Relaxed surfaces of Zn3Mg2S4Se (Cm)

Miller indices refer to the conventional cell with roughly a = 20.4 Å, b = 3.9 Å, c = 5.5 Å, beta = 105.8°. A slab's termination, or an adsorbate's site, needn't be the most stable one. Unless it was free, the lattice is the bulk crystal's, which may come from another functional.

A (100) slab (4 Mg, 8 S, 2 Se and 6 Zn atoms), relaxed in r2SCAN with the first 8 atoms held:
20
Lattice="3.9233 0 0 0 5.57 0 0 0 32.0638" pbc="T T F"
Mg 0 0.074 13.015
S 1.962 1.513 13.033
Zn 1.962 2.719 15.042
Se 0 4.17 15.102
S 1.962 1.38 16.962
Zn 0 0.071 17.059
Mg 1.962 2.874 18.908
S 0 4.323 18.99
S 0 4.182 7.088
Zn 1.962 3.195 7.662
Mg 0 0.054 9.043
S 1.962 1.494 9.2
Zn 1.962 2.867 11.13
S 0 4.182 11.061
Zn 0 0.121 20.882
S 1.962 1.438 20.906
S 0 4.311 22.787
Mg 1.962 2.867 22.933
Zn 0 0.378 24.372
Se 1.962 1.486 25.089

A (010) slab (12 Mg, 24 S, 6 Se and 18 Zn atoms), relaxed in r2SCAN:
60
Lattice="5.57 0 0 0.0626 19.6031 0 0 0 24.1282" pbc="T T F"
Se 4.128 13.88 6.883
S 4.28 1.899 7.052
S 4.123 5.789 7.109
S 4.156 9.77 7.056
S 4.352 17.718 7.075
Mg 5.355 7.779 7.501
Mg 5.341 11.775 7.467
Zn 5.193 3.876 7.606
Zn 5.338 15.776 7.644
Zn 5.329 0.013 7.696
Zn 2.832 13.736 8.94
Mg 2.905 1.906 9.048
Zn 2.924 9.801 9.008
Mg 2.934 17.612 9.039
Zn 2.909 5.941 9.074
S 1.568 7.869 9.119
S 1.574 11.745 9.063
Se 1.434 3.981 9.172
S 1.469 15.645 9.164
S 1.503 19.577 9.238
S 4.232 9.771 11.009
Se 4.229 13.783 10.995
S 4.324 1.92 11.075
S 4.206 5.844 11.074
Mg 0.129 7.799 11.116
Mg 0.163 11.71 11.08
Zn 0.14 15.74 11.124
S 4.384 17.675 11.056
Zn 5.552 3.919 11.158
Zn 0.167 19.601 11.187
Zn 2.921 9.799 12.941
Mg 2.917 1.908 13.048
Zn 2.894 5.938 13.004
Zn 2.799 13.72 12.97
Mg 2.946 17.6 13.012
Se 1.412 3.982 13.133
S 1.568 7.873 13.072
S 1.57 11.721 13.053
S 1.452 15.645 13.054
S 1.479 19.573 13.119
S 4.256 9.776 14.89
S 4.223 5.844 14.965
Se 4.25 13.783 14.957
S 4.384 17.67 15.009
Zn 0.108 0 15.12
S 4.328 1.943 15.065
Mg 0.118 7.81 15.089
Mg 0.151 11.708 15.08
Zn 0.156 15.743 15.055
Zn 0.016 3.935 15.188
Zn 2.575 9.814 16.432
Zn 2.521 5.974 16.485
Zn 2.439 13.677 16.522
Mg 2.602 17.581 16.627
Mg 2.525 1.974 16.661
S 1.369 15.591 17.019
S 1.536 7.916 17.053
S 1.526 11.701 17.076
S 1.403 19.572 17.072
Se 1.312 4.078 17.245

A (100) slab (4 Mg, 8 S, 2 Se and 6 Zn atoms), relaxed in r2SCAN with the first 8 atoms held:
20
Lattice="3.9233 0 0 0 5.57 0 0 0 31.9139" pbc="T T F"
Zn 1.962 2.858 13.03
S 0 4.167 12.993
Mg 0 0.074 14.934
S 1.962 1.513 14.952
Zn 1.962 2.719 16.962
Se 0 4.17 17.021
S 1.962 1.38 18.881
Zn 0 0.071 18.979
Se 1.962 1.513 7.014
Zn 0 0.343 7.642
Zn 1.962 2.843 9.063
S 0 4.176 9.11
Mg 0 0.089 11.072
S 1.962 1.547 11.065
Mg 1.962 2.89 20.806
S 0 4.348 20.926
S 1.962 1.446 22.799
Zn 0 0.115 22.906
Mg 1.962 3.252 24.394
S 0 4.463 24.866

A (71-2) slab (12 Mg, 24 S, 6 Se and 18 Zn atoms), relaxed in r2SCAN with the first 20 atoms held:
60
Lattice="9.6225 0 0 -3.1686 11.34 0 0 0 24.2953" pbc="T T F"
Zn 3.168 5.644 11.086
Se 5.607 5.72 11.097
S -0.806 7.896 11.14
Zn 6.459 8.015 11.15
S 8.805 1.095 11.158
Zn 6.448 1.161 11.198
Mg 0.038 3.378 11.223
S 2.47 3.413 11.247
Mg 0.058 10.191 11.214
S 2.496 10.285 11.212
Zn -0.031 6.786 13.049
S 5.606 2.237 13.121
Se 2.408 6.862 13.06
S 5.617 9.038 13.103
Zn 3.26 9.157 13.112
S 2.466 0.087 13.175
Zn 3.248 2.303 13.161
Mg 6.461 4.52 13.186
S -0.729 4.555 13.209
Mg -3.141 11.333 13.177
Se 2.497 3.339 6.974
S 5.573 5.596 7.148
S 8.951 1.031 7.186
S -0.664 7.938 7.177
S 2.389 10.167 7.191
Mg 6.62 0.898 7.61
Zn 0.247 3.039 7.614
Zn 3.391 5.407 7.688
Mg 6.654 7.658 7.657
Zn 0.223 9.926 7.734
Zn 6.345 4.539 9.051
Se -0.819 4.574 9.115
Zn 0.014 6.886 9.113
Zn -0.009 0.036 9.17
Mg 3.232 2.266 9.186
S 2.367 6.775 9.206
Mg 3.235 9.078 9.183
S -0.816 11.323 9.228
S 5.667 2.307 9.293
S 5.677 9.155 9.259
Se -0.831 8.035 15
S 8.892 1.217 15.138
S 2.39 3.42 15.056
Zn 6.347 7.984 15.102
S 2.419 10.21 15.055
Zn 0.054 10.322 15.125
Mg 6.449 1.16 15.204
Zn 0.038 3.457 15.172
Mg 3.259 5.698 15.227
S 5.697 5.715 15.176
Zn 6.71 4.258 16.636
Zn 3.38 8.807 16.577
Zn -2.895 11.092 16.58
Mg 3.386 2.043 16.74
Mg 0.196 6.574 16.758
S -0.724 4.419 17.138
S -0.711 11.233 17.116
S 5.693 2.332 17.181
S 2.498 6.847 17.218
Se 5.663 9.059 17.19

A (312) slab (12 Mg, 24 S, 6 Se and 18 Zn atoms), relaxed in r2SCAN with the first 20 atoms held:
60
Lattice="9.6225 0 0 3.2048 11.3144 0 0 0 24.3104" pbc="T T F"
Zn 3.168 1.178 11.095
S 2.393 3.386 11.108
S 5.611 7.898 11.119
Se 5.607 1.206 11.166
Zn 9.658 3.437 11.216
Mg 6.457 5.599 11.168
S 8.895 5.646 11.248
Zn 3.254 7.895 11.196
Mg 9.666 10.112 11.165
S 12.098 10.109 11.207
Zn 9.591 0.044 13.062
Se 2.408 0.072 13.133
S 8.816 2.252 13.075
Mg 3.258 4.464 13.135
S 2.412 6.763 13.086
Mg 6.466 8.977 13.132
Zn 6.459 2.302 13.183
S 5.696 4.512 13.216
Zn 9.677 6.761 13.164
S 8.899 8.974 13.174
Se 2.465 3.608 7.014
S 5.755 1.158 7.136
S 8.788 5.721 7.143
S 11.984 10.15 7.143
S 5.742 7.95 7.202
Mg 3.441 1.37 7.58
Zn 9.811 3.787 7.626
Mg 3.406 8.072 7.582
Zn 6.624 5.943 7.722
Zn 9.832 10.478 7.703
Zn 6.369 2.287 9.055
Mg 3.23 11.212 9.133
Se 8.814 2.311 9.21
Zn 3.193 4.511 9.166
S 5.568 4.495 9.155
Mg 9.636 6.765 9.167
Zn 6.412 9.005 9.155
S 8.775 9.053 9.168
S 5.664 11.243 9.225
S 2.451 6.733 9.316
S 5.61 1.084 15.016
S 8.819 5.634 15.044
S 5.689 7.835 15.141
Zn 9.547 10.16 15.133
Se 12.006 10.212 15.091
Zn 3.267 1.144 15.194
Mg 9.669 3.342 15.153
S 2.496 3.355 15.167
Zn 6.467 5.602 15.189
Mg 3.251 7.813 15.171
Zn 0.3 0.354 16.627
Zn 3.516 4.794 16.635
Zn 6.587 9.357 16.586
Mg 6.623 2.43 16.729
Mg 9.815 6.991 16.75
S 2.485 0.051 17.088
S 5.702 4.588 17.124
S 8.938 2.28 17.2
S 2.502 6.712 17.189
Se 8.845 9.235 17.281
